Relaxed structures from a DFT study of these cases:
- the reaction SiMe3(NMe2) → C5H14NSi* + H* (by C-H scission; SiMe3(NMe2) = (dimethylamino)trimethylsilane) on bare Mo(110)
- (dimethylamino)trimethylsilane adsorbed on bare Mo(110)
- the reaction SiMe3(NMe2) → SiC4H12N* + CH3* (SiMe3(NMe2) = (dimethylamino)trimethylsilane) on bare Mo(110)
- the reaction SiMe3(NMe2) → SiMe3* + NMe2* (SiMe3(NMe2) = (dimethylamino)trimethylsilane) on bare Mo(110)

They can include metastable forms and reference structures, such as a clean host or a free molecule. Learned potentials proposed many of the starting structures, and made any amorphous part.

A slab (C5H15Mo64NSi), relaxed in r2SCAN+rVV10 with the first 32 atoms held:
86
Lattice="10.8912 0 0 -3.6304 10.2683 0 0 0 27.5" pbc="T T F"
Mo 0.908 1.284 6
Mo 3.63 1.284 6
Mo 6.353 1.284 6
Mo 9.076 1.284 6
Mo 0 3.851 6
Mo 2.723 3.851 6
Mo 5.446 3.851 6
Mo 8.168 3.851 6
Mo -0.908 6.418 6
Mo 1.815 6.418 6
Mo 4.538 6.418 6
Mo 7.261 6.418 6
Mo -1.815 8.985 6
Mo 0.908 8.985 6
Mo 3.63 8.985 6
Mo 6.353 8.985 6
Mo 0 0 8.223
Mo 2.723 0 8.223
Mo 5.446 0 8.223
Mo 8.168 0 8.223
Mo -0.908 2.567 8.223
Mo 1.815 2.567 8.223
Mo 4.538 2.567 8.223
Mo 7.261 2.567 8.223
Mo -1.815 5.134 8.223
Mo 0.908 5.134 8.223
Mo 3.63 5.134 8.223
Mo 6.353 5.134 8.223
Mo -2.723 7.701 8.223
Mo 0 7.701 8.223
Mo 2.723 7.701 8.223
Mo 5.446 7.701 8.223
Mo 6.351 1.285 10.45
Mo -0.003 3.853 10.449
Mo -0.907 6.418 10.449
Mo 0.908 8.983 10.449
Mo 3.628 8.987 10.45
Mo 0.908 1.284 10.456
Mo 3.635 1.286 10.451
Mo 9.078 1.281 10.455
Mo 2.725 3.85 10.456
Mo 5.427 3.865 10.47
Mo 8.166 3.85 10.45
Mo 1.833 6.405 10.466
Mo 4.538 6.414 10.455
Mo 7.26 6.413 10.452
Mo -1.815 8.987 10.458
Mo 6.353 8.984 10.457
Mo 8.173 0.012 12.594
Mo 10.888 0.003 12.595
Mo 1.8 2.538 12.555
Mo 4.524 2.562 12.606
Mo 7.275 2.558 12.566
Mo 9.974 2.562 12.593
Mo -1.814 5.134 12.574
Mo 0.887 5.131 12.578
Mo 6.351 5.149 12.605
Mo -2.711 7.701 12.593
Mo -0.016 7.713 12.581
Mo 2.719 7.724 12.578
Mo 5.469 7.727 12.556
Mo -0.904 10.255 12.593
Mo 1.815 10.267 12.573
Mo 3.638 5.129 12.718
H 5.07 2.354 14.947
H 1.174 5.447 14.865
H 2.523 7.349 14.87
H 6.731 4.714 14.958
N 3.285 5.378 15.108
H 1.834 3.822 15.247
H 4.276 7.261 15.243
C 1.932 4.888 15.451
C 3.304 6.817 15.452
H 3.456 2.251 15.692
H 6.288 6.257 15.726
C 4.458 2.664 15.814
C 6.232 5.172 15.83
Si 4.521 4.498 16.117
H 1.683 5.086 16.502
H 3.04 6.986 16.504
H 4.918 2.155 16.669
H 6.86 4.893 16.684
C 4.088 4.791 17.918
H 3.111 4.392 18.197
H 4.121 5.843 18.206
H 4.831 4.27 18.527

A slab (C5H15Mo64NSi), relaxed in r2SCAN+rVV10 with the first 32 atoms held:
86
Lattice="10.8912 0 0 -3.6304 10.2683 0 0 0 27.5" pbc="T T F"
Mo 0.908 1.284 6
Mo 3.63 1.284 6
Mo 6.353 1.284 6
Mo 9.076 1.284 6
Mo 0 3.851 6
Mo 2.723 3.851 6
Mo 5.446 3.851 6
Mo 8.168 3.851 6
Mo -0.908 6.418 6
Mo 1.815 6.418 6
Mo 4.538 6.418 6
Mo 7.261 6.418 6
Mo -1.815 8.985 6
Mo 0.908 8.985 6
Mo 3.63 8.985 6
Mo 6.353 8.985 6
Mo 0 0 8.223
Mo 2.723 0 8.223
Mo 5.446 0 8.223
Mo 8.168 0 8.223
Mo -0.908 2.567 8.223
Mo 1.815 2.567 8.223
Mo 4.538 2.567 8.223
Mo 7.261 2.567 8.223
Mo -1.815 5.134 8.223
Mo 0.908 5.134 8.223
Mo 3.63 5.134 8.223
Mo 6.353 5.134 8.223
Mo -2.723 7.701 8.223
Mo 0 7.701 8.223
Mo 2.723 7.701 8.223
Mo 5.446 7.701 8.223
Mo 3.643 1.274 10.445
Mo 9.074 1.283 10.443
Mo 5.45 3.866 10.434
Mo -1.83 8.966 10.414
Mo 0.89 8.991 10.448
Mo 0.91 1.274 10.457
Mo 6.359 1.275 10.476
Mo 8.168 3.848 10.453
Mo -0.002 3.852 10.454
Mo 2.726 3.855 10.463
Mo -0.902 6.413 10.454
Mo 1.818 6.422 10.454
Mo 4.542 6.415 10.46
Mo 7.262 6.414 10.452
Mo 3.62 8.996 10.474
Mo 6.338 8.993 10.462
Mo 0.048 0.013 12.543
Mo 2.765 0.012 12.597
Mo 1.749 2.632 12.573
Mo 4.524 2.551 12.613
Mo 7.276 2.561 12.581
Mo 9.978 2.577 12.58
Mo 0.908 5.133 12.606
Mo 3.621 5.107 12.592
Mo 6.349 5.112 12.582
Mo 9.069 5.143 12.59
Mo -2.693 7.703 12.565
Mo 0.006 7.718 12.578
Mo 2.69 7.688 12.569
Mo 5.467 7.661 12.586
Mo 4.542 10.261 12.731
Mo 5.478 0.024 12.759
C 4.011 0.933 14.364
H 2.894 0.68 14.493
H 4.019 2.048 14.592
H 4.713 7.725 14.784
N 4.987 9.833 14.938
H 6.42 8.285 14.973
Si 3.177 10.191 15.065
H 10.575 0.275 15.279
H 4.388 0.522 15.301
C 5.377 8.463 15.277
H 9.31 1.511 15.409
C 9.55 0.472 15.626
H 7.177 2.342 15.694
H 2.592 7.807 15.699
C 2.474 8.8 16.141
C 6.736 1.461 16.167
H 1.4 8.946 16.277
H 5.706 1.719 16.419
H 5.301 8.262 16.353
H 9.523 0.309 16.712
H 7.261 1.278 17.109
H 2.939 8.799 17.133

A slab (C5H15Mo64NSi), relaxed in r2SCAN+rVV10 with the first 32 atoms held:
86
Lattice="10.8912 0 0 -3.6304 10.2683 0 0 0 27.5" pbc="T T F"
Mo 0.908 1.284 6
Mo 3.63 1.284 6
Mo 6.353 1.284 6
Mo 9.076 1.284 6
Mo 0 3.851 6
Mo 2.723 3.851 6
Mo 5.446 3.851 6
Mo 8.168 3.851 6
Mo -0.908 6.418 6
Mo 1.815 6.418 6
Mo 4.538 6.418 6
Mo 7.261 6.418 6
Mo -1.815 8.985 6
Mo 0.908 8.985 6
Mo 3.63 8.985 6
Mo 6.353 8.985 6
Mo 0 0 8.223
Mo 2.723 0 8.223
Mo 5.446 0 8.223
Mo 8.168 0 8.223
Mo -0.908 2.567 8.223
Mo 1.815 2.567 8.223
Mo 4.538 2.567 8.223
Mo 7.261 2.567 8.223
Mo -1.815 5.134 8.223
Mo 0.908 5.134 8.223
Mo 3.63 5.134 8.223
Mo 6.353 5.134 8.223
Mo -2.723 7.701 8.223
Mo 0 7.701 8.223
Mo 2.723 7.701 8.223
Mo 5.446 7.701 8.223
Mo 6.353 1.283 10.447
Mo 8.171 3.848 10.442
Mo -0.905 6.416 10.446
Mo 0.907 8.985 10.443
Mo 0.908 1.282 10.459
Mo 3.634 1.284 10.452
Mo 9.075 1.283 10.456
Mo -0.002 3.853 10.453
Mo 2.726 3.855 10.454
Mo 5.428 3.863 10.463
Mo 1.833 6.406 10.468
Mo 4.538 6.421 10.457
Mo 7.258 6.417 10.453
Mo -1.814 8.985 10.454
Mo 3.635 8.979 10.458
Mo 6.353 8.983 10.457
Mo 0.003 0.004 12.589
Mo 5.444 0.008 12.577
Mo 8.166 0.017 12.579
Mo 1.807 2.544 12.564
Mo 4.537 2.561 12.579
Mo 7.271 2.565 12.582
Mo 9.972 2.565 12.59
Mo 0.888 5.129 12.575
Mo 6.367 5.122 12.552
Mo 9.075 5.132 12.587
Mo -2.703 7.7 12.577
Mo -0.01 7.708 12.578
Mo 2.712 7.709 12.573
Mo 5.458 7.706 12.624
Mo -0.902 10.259 12.594
Mo 3.63 5.139 12.737
H 5.204 8.17 14.817
H 2.002 7.83 15.024
H 4.235 3.01 15.059
H 6.185 6.679 15.116
H 1.953 3.563 15.156
N 3.509 5.002 15.184
H 1.392 5.254 15.158
H 5.475 4.224 15.442
C 5.438 7.358 15.54
C 4.439 3.934 15.623
C 2.143 4.563 15.56
C 2.412 7.669 16.033
Si 3.875 6.524 16.114
H 5.921 7.883 16.371
H 2.711 8.653 16.404
H 1.584 7.312 16.65
H 4.301 3.697 16.686
H 2.015 4.514 16.651
C 4.141 6.059 17.911
H 5.093 5.549 18.071
H 3.347 5.438 18.329
H 4.167 6.984 18.494

A slab (C5H15Mo64NSi), relaxed in r2SCAN+rVV10 with the first 32 atoms held:
86
Lattice="10.8912 0 0 -3.6304 10.2683 0 0 0 27.5" pbc="T T F"
Mo 0.908 1.284 6
Mo 3.63 1.284 6
Mo 6.353 1.284 6
Mo 9.076 1.284 6
Mo 0 3.851 6
Mo 2.723 3.851 6
Mo 5.446 3.851 6
Mo 8.168 3.851 6
Mo -0.908 6.418 6
Mo 1.815 6.418 6
Mo 4.538 6.418 6
Mo 7.261 6.418 6
Mo -1.815 8.985 6
Mo 0.908 8.985 6
Mo 3.63 8.985 6
Mo 6.353 8.985 6
Mo 0 0 8.223
Mo 2.723 0 8.223
Mo 5.446 0 8.223
Mo 8.168 0 8.223
Mo -0.908 2.567 8.223
Mo 1.815 2.567 8.223
Mo 4.538 2.567 8.223
Mo 7.261 2.567 8.223
Mo -1.815 5.134 8.223
Mo 0.908 5.134 8.223
Mo 3.63 5.134 8.223
Mo 6.353 5.134 8.223
Mo -2.723 7.701 8.223
Mo 0 7.701 8.223
Mo 2.723 7.701 8.223
Mo 5.446 7.701 8.223
Mo -0.001 3.851 10.45
Mo 2.72 3.853 10.448
Mo 1.816 6.417 10.45
Mo 3.631 8.983 10.449
Mo 6.35 8.987 10.448
Mo 0.91 1.281 10.452
Mo 3.63 1.285 10.457
Mo 6.358 1.285 10.454
Mo 9.072 1.288 10.452
Mo 5.452 3.849 10.459
Mo 8.149 3.863 10.474
Mo -0.909 6.413 10.451
Mo 4.554 6.405 10.465
Mo 7.261 6.415 10.455
Mo -1.816 8.984 10.458
Mo 0.908 8.985 10.459
Mo 0.003 0.011 12.593
Mo 2.717 0.004 12.596
Mo 4.514 2.537 12.55
Mo -0.888 2.557 12.56
Mo 1.806 2.561 12.595
Mo 7.247 2.553 12.632
Mo 0.913 5.136 12.573
Mo 3.612 5.13 12.579
Mo -1.814 5.152 12.602
Mo -2.698 7.729 12.556
Mo 0.013 7.701 12.594
Mo 2.707 7.712 12.584
Mo 5.441 7.724 12.576
Mo 1.816 10.25 12.592
Mo 4.541 10.259 12.571
Mo 6.359 5.141 12.709
H 6.382 2.457 14.883
H -1.374 4.798 14.933
H 3.936 5.451 14.894
H 5.299 7.366 14.924
H 8.159 2.367 15.073
N 6.048 5.387 15.11
H 7.06 7.258 15.228
H 4.595 3.834 15.296
C 4.7 4.902 15.48
C 6.092 6.82 15.471
C 7.226 2.673 15.569
C 8.997 5.189 15.826
H -1.855 6.278 15.792
Si 7.298 4.468 16.061
H 7.083 1.992 16.413
H 4.47 5.117 16.532
H 5.875 6.976 16.536
H -1.268 4.864 16.665
C 6.863 4.618 17.878
H 5.901 4.166 18.127
H 6.861 5.649 18.238
H 7.627 4.081 18.448

A slab (C5H15Mo64NSi), relaxed in r2SCAN+rVV10 with the first 32 atoms held:
86
Lattice="10.8912 0 0 -3.6304 10.2683 0 0 0 27.5" pbc="T T F"
Mo 0.908 1.284 6
Mo 3.63 1.284 6
Mo 6.353 1.284 6
Mo 9.076 1.284 6
Mo 0 3.851 6
Mo 2.723 3.851 6
Mo 5.446 3.851 6
Mo 8.168 3.851 6
Mo -0.908 6.418 6
Mo 1.815 6.418 6
Mo 4.538 6.418 6
Mo 7.261 6.418 6
Mo -1.815 8.985 6
Mo 0.908 8.985 6
Mo 3.63 8.985 6
Mo 6.353 8.985 6
Mo 0 0 8.223
Mo 2.723 0 8.223
Mo 5.446 0 8.223
Mo 8.168 0 8.223
Mo -0.908 2.567 8.223
Mo 1.815 2.567 8.223
Mo 4.538 2.567 8.223
Mo 7.261 2.567 8.223
Mo -1.815 5.134 8.223
Mo 0.908 5.134 8.223
Mo 3.63 5.134 8.223
Mo 6.353 5.134 8.223
Mo -2.723 7.701 8.223
Mo 0 7.701 8.223
Mo 2.723 7.701 8.223
Mo 5.446 7.701 8.223
Mo 9.071 1.267 10.434
Mo -0.012 3.859 10.445
Mo 5.448 3.851 10.443
Mo -0.89 6.411 10.449
Mo 1.83 6.436 10.414
Mo 0.904 1.278 10.463
Mo 3.633 1.282 10.453
Mo 6.353 1.287 10.453
Mo 2.72 3.859 10.457
Mo 8.163 3.858 10.477
Mo 4.553 6.409 10.462
Mo 7.271 6.405 10.473
Mo -1.817 8.98 10.454
Mo 0.902 8.99 10.453
Mo 3.629 8.989 10.451
Mo 6.349 8.987 10.46
Mo 3.582 5.12 12.543
Mo 0.009 0.025 12.592
Mo 2.722 -0.001 12.606
Mo 8.171 0.023 12.581
Mo 1.881 2.501 12.572
Mo -0.893 2.583 12.614
Mo 4.543 2.555 12.58
Mo 7.245 2.572 12.581
Mo 0.865 5.12 12.599
Mo -2.69 7.713 12.568
Mo -0.007 7.684 12.58
Mo 2.692 7.699 12.566
Mo 5.422 7.74 12.584
Mo 1.821 10.258 12.59
Mo 6.348 5.142 12.73
Mo 9.042 5.109 12.759
C -0.382 4.2 14.365
H 0.733 4.454 14.497
H -0.392 3.086 14.597
H 6.17 7.678 14.787
N 5.901 5.569 14.937
H 4.466 7.115 14.983
Si 7.71 5.21 15.063
H -0.764 4.615 15.298
H 3.943 4.856 15.274
C 5.51 6.938 15.281
H 5.21 3.621 15.404
C 4.968 4.659 15.622
H 7.359 2.786 15.691
H -2.597 7.594 15.694
C 8.415 6.602 16.137
C 7.783 3.674 16.168
H -1.401 6.457 16.269
H 8.811 3.429 16.437
H 5.592 7.137 16.357
H 4.992 4.821 16.708
H 7.241 3.852 17.102
H 7.954 6.603 17.131

A slab (C5H15Mo64NSi), relaxed in r2SCAN+rVV10 with the first 32 atoms held:
86
Lattice="10.8912 0 0 -3.6304 10.2683 0 0 0 27.5" pbc="T T F"
Mo 0.908 1.284 6
Mo 3.63 1.284 6
Mo 6.353 1.284 6
Mo 9.076 1.284 6
Mo 0 3.851 6
Mo 2.723 3.851 6
Mo 5.446 3.851 6
Mo 8.168 3.851 6
Mo -0.908 6.418 6
Mo 1.815 6.418 6
Mo 4.538 6.418 6
Mo 7.261 6.418 6
Mo -1.815 8.985 6
Mo 0.908 8.985 6
Mo 3.63 8.985 6
Mo 6.353 8.985 6
Mo 0 0 8.223
Mo 2.723 0 8.223
Mo 5.446 0 8.223
Mo 8.168 0 8.223
Mo -0.908 2.567 8.223
Mo 1.815 2.567 8.223
Mo 4.538 2.567 8.223
Mo 7.261 2.567 8.223
Mo -1.815 5.134 8.223
Mo 0.908 5.134 8.223
Mo 3.63 5.134 8.223
Mo 6.353 5.134 8.223
Mo -2.723 7.701 8.223
Mo 0 7.701 8.223
Mo 2.723 7.701 8.223
Mo 5.446 7.701 8.223
Mo 3.633 1.281 10.449
Mo 6.352 1.284 10.448
Mo -0.908 6.418 10.45
Mo 7.264 6.415 10.449
Mo 0.908 1.285 10.458
Mo 9.075 1.281 10.457
Mo 0.001 3.856 10.452
Mo 2.723 3.852 10.455
Mo 5.429 3.862 10.465
Mo 8.167 3.85 10.451
Mo 1.834 6.406 10.471
Mo 4.531 6.418 10.461
Mo -1.817 8.987 10.455
Mo 0.912 8.98 10.45
Mo 3.627 8.983 10.451
Mo 6.353 8.984 10.456
Mo 5.47 7.731 12.549
Mo 5.442 0.007 12.568
Mo 8.169 0.017 12.589
Mo 1.791 2.544 12.561
Mo 4.539 2.542 12.574
Mo 7.276 2.556 12.583
Mo 9.97 2.569 12.597
Mo -1.813 5.132 12.58
Mo 0.901 5.117 12.589
Mo 6.372 5.135 12.581
Mo -2.715 7.706 12.595
Mo -0.021 7.703 12.563
Mo 2.734 7.708 12.634
Mo -3.625 10.267 12.595
Mo -0.911 10.256 12.593
Mo 3.621 5.126 12.713
H 1.917 7.759 14.789
H 6.072 4.754 14.856
H 4.631 2.884 14.952
H 0.826 4.613 15.119
N 3.967 4.896 15.127
H 3.695 7.931 15.05
H 2.881 3.071 15.274
H 5.476 6.397 15.27
C 3.869 3.468 15.503
C 5.341 5.332 15.458
C 2.749 7.613 15.512
C 1.119 5.033 16.092
Si 2.784 5.856 16.121
H 2.547 8.329 16.314
H 0.351 5.762 16.362
H 5.593 5.112 16.503
H 4.09 3.313 16.569
H 1.072 4.212 16.812
C 3.387 5.877 17.894
H 4.286 6.482 18.028
H 3.581 4.881 18.298
H 2.601 6.324 18.51

A slab (C5H15Mo64NSi), relaxed in r2SCAN+rVV10 with the first 32 atoms held:
86
Lattice="10.8912 0 0 -3.6304 10.2683 0 0 0 27.5" pbc="T T F"
Mo 0.908 1.284 6
Mo 3.63 1.284 6
Mo 6.353 1.284 6
Mo 9.076 1.284 6
Mo 0 3.851 6
Mo 2.723 3.851 6
Mo 5.446 3.851 6
Mo 8.168 3.851 6
Mo -0.908 6.418 6
Mo 1.815 6.418 6
Mo 4.538 6.418 6
Mo 7.261 6.418 6
Mo -1.815 8.985 6
Mo 0.908 8.985 6
Mo 3.63 8.985 6
Mo 6.353 8.985 6
Mo 0 0 8.223
Mo 2.723 0 8.223
Mo 5.446 0 8.223
Mo 8.168 0 8.223
Mo -0.908 2.567 8.223
Mo 1.815 2.567 8.223
Mo 4.538 2.567 8.223
Mo 7.261 2.567 8.223
Mo -1.815 5.134 8.223
Mo 0.908 5.134 8.223
Mo 3.63 5.134 8.223
Mo 6.353 5.134 8.223
Mo -2.723 7.701 8.223
Mo 0 7.701 8.223
Mo 2.723 7.701 8.223
Mo 5.446 7.701 8.223
Mo 9.079 1.283 10.444
Mo 5.464 3.865 10.433
Mo 1.81 6.418 10.446
Mo -1.827 8.964 10.426
Mo 6.352 8.985 10.448
Mo 0.918 1.279 10.461
Mo 3.646 1.264 10.458
Mo 6.351 1.283 10.457
Mo 2.723 3.842 10.464
Mo 8.171 3.847 10.457
Mo 0.004 3.852 10.453
Mo -0.906 6.418 10.453
Mo 4.533 6.418 10.453
Mo 7.265 6.417 10.459
Mo 0.902 8.987 10.46
Mo 3.61 8.995 10.459
Mo 2.76 0.046 12.601
Mo 8.182 0.007 12.573
Mo 4.572 2.535 12.603
Mo 7.282 2.546 12.578
Mo -0.89 2.556 12.594
Mo 1.761 2.578 12.638
Mo 0.921 5.121 12.597
Mo 6.365 5.127 12.601
Mo 9.075 5.122 12.59
Mo 3.6 5.157 12.581
Mo -2.721 7.706 12.571
Mo -0.016 7.708 12.57
Mo 2.717 7.694 12.581
Mo 5.444 7.697 12.582
Mo 7.259 10.265 12.578
Mo 1.879 10.211 12.77
H 4.904 4.21 13.657
C 3.08 1.559 14.323
H 3.953 2.273 14.528
H 2.236 2.12 14.803
H -0.797 8.219 15.23
N 1.772 10.219 15.156
H 1.561 8.102 15.297
H 7.354 0.74 15.368
H 6.078 1.958 15.417
H 3.221 8.707 15.433
Si 3.675 0.319 15.612
C 6.342 0.948 15.732
C 2.18 8.902 15.707
H -1.992 9.28 15.942
C -0.927 9.03 15.951
H 6.343 0.896 16.827
H 2.102 8.893 16.804
H -0.673 8.656 16.948
C 3.683 1.235 17.25
H 4.151 2.218 17.19
H 2.645 1.382 17.562
H 4.18 0.665 18.039

A slab (C5H15Mo64NSi), relaxed in r2SCAN+rVV10 with the first 32 atoms held:
86
Lattice="10.8912 0 0 -3.6304 10.2683 0 0 0 27.5" pbc="T T F"
Mo 0.908 1.284 6
Mo 3.63 1.284 6
Mo 6.353 1.284 6
Mo 9.076 1.284 6
Mo 0 3.851 6
Mo 2.723 3.851 6
Mo 5.446 3.851 6
Mo 8.168 3.851 6
Mo -0.908 6.418 6
Mo 1.815 6.418 6
Mo 4.538 6.418 6
Mo 7.261 6.418 6
Mo -1.815 8.985 6
Mo 0.908 8.985 6
Mo 3.63 8.985 6
Mo 6.353 8.985 6
Mo 0 0 8.223
Mo 2.723 0 8.223
Mo 5.446 0 8.223
Mo 8.168 0 8.223
Mo -0.908 2.567 8.223
Mo 1.815 2.567 8.223
Mo 4.538 2.567 8.223
Mo 7.261 2.567 8.223
Mo -1.815 5.134 8.223
Mo 0.908 5.134 8.223
Mo 3.63 5.134 8.223
Mo 6.353 5.134 8.223
Mo -2.723 7.701 8.223
Mo 0 7.701 8.223
Mo 2.723 7.701 8.223
Mo 5.446 7.701 8.223
Mo 2.729 3.839 10.441
Mo -0.911 6.421 10.447
Mo 7.259 6.418 10.439
Mo 6.358 8.981 10.445
Mo 0.909 1.278 10.45
Mo 3.636 1.272 10.455
Mo 6.345 1.29 10.459
Mo 9.07 1.291 10.468
Mo 0 3.849 10.458
Mo 8.168 3.849 10.452
Mo 5.441 3.855 10.454
Mo 1.83 6.408 10.467
Mo 4.525 6.421 10.457
Mo -1.82 8.986 10.453
Mo 0.919 8.985 10.46
Mo 3.618 9.003 10.458
Mo 4.561 10.265 12.545
Mo 0.013 0.014 12.594
Mo 2.707 0.008 12.578
Mo -0.887 2.549 12.568
Mo 1.834 2.556 12.582
Mo 4.524 2.594 12.594
Mo 0.877 5.117 12.556
Mo 6.364 5.143 12.56
Mo 9.062 5.148 12.574
Mo -2.711 7.704 12.586
Mo -0.023 7.703 12.568
Mo 5.48 7.712 12.556
Mo 7.256 2.586 12.707
Mo 3.669 5.167 12.684
Mo 2.689 7.651 12.65
Mo 1.826 10.236 12.702
N 3.192 6.435 14.426
H 8.196 2.733 14.609
H 2.01 9.324 14.623
H 5.171 7.224 14.749
Si 5.669 1.763 14.806
H 1.224 5.65 14.782
C 7.404 2.398 15.334
C 2.104 6.029 15.326
C 4.28 6.882 15.304
C 1.97 10.187 15.345
H 7.909 1.613 15.902
H 3.487 2.257 15.944
H 1.744 6.879 15.924
H 3.952 7.713 15.942
H 1.044 10.024 15.899
H 7.261 3.278 15.964
H 4.541 3.677 15.951
H 2.436 5.235 16.007
H 4.634 6.068 15.95
H 2.83 10.003 15.994
C 4.518 2.592 16.069
H 4.85 2.342 17.083

A slab (C5H15Mo64NSi), relaxed in r2SCAN+rVV10 with the first 32 atoms held:
86
Lattice="10.8912 0 0 -3.6304 10.2683 0 0 0 27.5" pbc="T T F"
Mo 0.908 1.284 6
Mo 3.63 1.284 6
Mo 6.353 1.284 6
Mo 9.076 1.284 6
Mo 0 3.851 6
Mo 2.723 3.851 6
Mo 5.446 3.851 6
Mo 8.168 3.851 6
Mo -0.908 6.418 6
Mo 1.815 6.418 6
Mo 4.538 6.418 6
Mo 7.261 6.418 6
Mo -1.815 8.985 6
Mo 0.908 8.985 6
Mo 3.63 8.985 6
Mo 6.353 8.985 6
Mo 0 0 8.223
Mo 2.723 0 8.223
Mo 5.446 0 8.223
Mo 8.168 0 8.223
Mo -0.908 2.567 8.223
Mo 1.815 2.567 8.223
Mo 4.538 2.567 8.223
Mo 7.261 2.567 8.223
Mo -1.815 5.134 8.223
Mo 0.908 5.134 8.223
Mo 3.63 5.134 8.223
Mo 6.353 5.134 8.223
Mo -2.723 7.701 8.223
Mo 0 7.701 8.223
Mo 2.723 7.701 8.223
Mo 5.446 7.701 8.223
Mo 0.91 1.279 10.449
Mo 2.728 3.84 10.441
Mo -0.91 6.421 10.447
Mo 7.26 6.419 10.439
Mo 6.359 8.981 10.446
Mo 3.636 1.272 10.454
Mo 6.346 1.29 10.459
Mo 9.07 1.292 10.467
Mo -0.001 3.849 10.458
Mo 8.168 3.848 10.452
Mo 5.441 3.855 10.453
Mo 1.83 6.409 10.467
Mo 4.525 6.421 10.456
Mo -1.819 8.987 10.453
Mo 0.92 8.984 10.459
Mo 3.619 9.002 10.457
Mo 4.561 10.265 12.545
Mo 0.01 0.011 12.594
Mo 2.706 0.006 12.577
Mo -0.888 2.55 12.568
Mo 1.834 2.555 12.58
Mo 4.523 2.593 12.594
Mo 0.877 5.116 12.555
Mo 6.362 5.144 12.56
Mo 9.062 5.147 12.575
Mo -2.712 7.7 12.586
Mo -0.025 7.701 12.566
Mo 2.688 7.651 12.649
Mo 5.479 7.712 12.556
Mo 7.255 2.587 12.706
Mo 3.669 5.167 12.685
Mo 1.825 10.235 12.702
N 3.185 6.432 14.426
H 8.196 2.738 14.61
H 2.006 9.319 14.619
Si 5.672 1.759 14.804
H 1.211 5.657 14.773
H 5.16 7.221 14.755
C 7.405 2.399 15.334
C 2.094 6.024 15.322
C 4.27 6.875 15.308
C 1.98 10.182 15.341
H 7.912 1.614 15.901
H 3.489 2.245 15.942
H 4.535 3.671 15.946
H 4.625 6.057 15.95
H 1.739 6.87 15.928
H 1.061 10.021 15.909
H 7.259 3.277 15.966
H 2.42 5.221 15.995
H 3.94 7.701 15.95
H 2.848 9.997 15.979
C 4.518 2.586 16.066
H 4.852 2.34 17.08

A slab (C5H15Mo64NSi), relaxed in r2SCAN+rVV10 with the first 32 atoms held:
86
Lattice="10.8912 0 0 -3.6304 10.2683 0 0 0 27.5" pbc="T T F"
Mo 0.908 1.284 6
Mo 3.63 1.284 6
Mo 6.353 1.284 6
Mo 9.076 1.284 6
Mo 0 3.851 6
Mo 2.723 3.851 6
Mo 5.446 3.851 6
Mo 8.168 3.851 6
Mo -0.908 6.418 6
Mo 1.815 6.418 6
Mo 4.538 6.418 6
Mo 7.261 6.418 6
Mo -1.815 8.985 6
Mo 0.908 8.985 6
Mo 3.63 8.985 6
Mo 6.353 8.985 6
Mo 0 0 8.223
Mo 2.723 0 8.223
Mo 5.446 0 8.223
Mo 8.168 0 8.223
Mo -0.908 2.567 8.223
Mo 1.815 2.567 8.223
Mo 4.538 2.567 8.223
Mo 7.261 2.567 8.223
Mo -1.815 5.134 8.223
Mo 0.908 5.134 8.223
Mo 3.63 5.134 8.223
Mo 6.353 5.134 8.223
Mo -2.723 7.701 8.223
Mo 0 7.701 8.223
Mo 2.723 7.701 8.223
Mo 5.446 7.701 8.223
Mo 9.064 1.265 10.418
Mo 5.452 3.85 10.444
Mo -0.014 3.861 10.446
Mo 1.829 6.435 10.416
Mo 0.907 8.984 10.45
Mo 3.623 8.99 10.439
Mo 0.902 1.283 10.46
Mo 3.634 1.279 10.453
Mo 6.352 1.285 10.451
Mo 2.722 3.857 10.461
Mo 8.164 3.853 10.474
Mo -0.908 6.417 10.474
Mo 4.554 6.409 10.461
Mo 7.28 6.405 10.475
Mo -1.812 8.98 10.451
Mo 6.358 8.976 10.46
Mo 5.404 7.723 12.532
Mo -0.01 0.046 12.556
Mo 8.171 0.019 12.576
Mo 1.895 2.506 12.575
Mo -0.905 2.594 12.609
Mo 4.542 2.557 12.587
Mo 7.266 2.569 12.575
Mo 0.889 5.125 12.608
Mo 3.594 5.118 12.55
Mo 0.011 7.692 12.583
Mo 2.699 7.694 12.57
Mo -0.895 10.266 12.588
Mo 1.827 10.258 12.587
Mo 6.35 5.124 12.737
Mo -2.692 7.706 12.696
Mo 9.064 5.142 12.755
C -0.356 4.104 14.326
H -3.047 8.784 14.508
H -0.317 2.996 14.578
H 0.703 4.442 14.573
Si 7.839 6.096 14.882
N 6.107 5.459 14.99
H 5.114 7.346 15.002
H -0.93 4.512 15.151
C 7.816 7.974 15.285
H 6.761 3.49 15.43
H 4.086 5.954 15.354
H 5.01 3.731 15.499
C 5.087 6.374 15.511
C 5.978 4.188 15.731
H -2.188 8.169 15.891
H 6.923 8.219 15.865
C 8.57 5.523 16.545
H 5.229 6.549 16.587
H 8.617 4.443 16.683
H -1.317 5.934 16.674
H 6.045 4.359 16.812
H 7.944 5.937 17.344
